Relaxed crystal structures

ThOsTe3 (Cmcm), relaxed in r2SCAN:
{"group": "Cmcm", "cell": {"a": 4.347, "b": 11.855, "c": 10.018}, "sites": [["Os", "4a", 0, 0, 0], ["Th", "4c", 0, 0.194, 0.25], ["Te", "4c", 0, 0.9056, 0.25], ["Te", "8f", 0, 0.6364, 0.0245]]}

MgThTe3 (Cmcm), relaxed in r2SCAN:
{"group": "Cmcm", "cell": {"a": 4.332, "b": 14.128, "c": 10.066}, "sites": [["Mg", "4a", 0, 0, 0], ["Th", "4c", 0, 0.2507, 0.25], ["Te", "4c", 0, 0.9151, 0.25], ["Te", "8f", 0, 0.6466, 0.0581]]}

ThOs2P2 (I4/mmm), relaxed in r2SCAN:
{"group": "I4/mmm", "cell": {"a": 4.055, "c": 10.563}, "sites": [["Th", "2a", 0, 0, 0], ["Os", "4d", 0, 0.5, 0.25], ["P", "4e", 0, 0, 0.3599]]}

OsSiTe (P2/m), relaxed in r2SCAN:
{"group": "P2/m", "cell": {"a": 5.666, "b": 3.17, "c": 6.407, "beta": 92.05}, "sites": [["Os", "1a", 0, 0, 0], ["Os", "1h", 0.5, 0.5, 0.5], ["Si", "2m", 0.1736, 0, 0.3804], ["Te", "2n", 0.6907, 0.5, 0.1517]]}

OsSiTe (Pmn21), relaxed in r2SCAN:
{"group": "Pmn2_1", "cell": {"a": 3.11, "b": 5.669, "c": 6.405}, "sites": [["Os", "2a", 0, 0.7714, 0], ["Si", "2a", 0, 0.947, 0.3372], ["Te", "2a", 0, 0.5851, 0.614]]}

TiFeOsSi (P4/nmm), relaxed in r2SCAN:
{"group": "P4/nmm", "origin": 2, "cell": {"a": 4.137, "c": 5.826}, "sites": [["Os", "2a", 0.75, 0.25, 0], ["Fe", "2b", 0.75, 0.25, 0.5], ["Ti", "2c", 0.25, 0.25, 0.2688], ["Si", "2c", 0.25, 0.25, 0.7449]]}
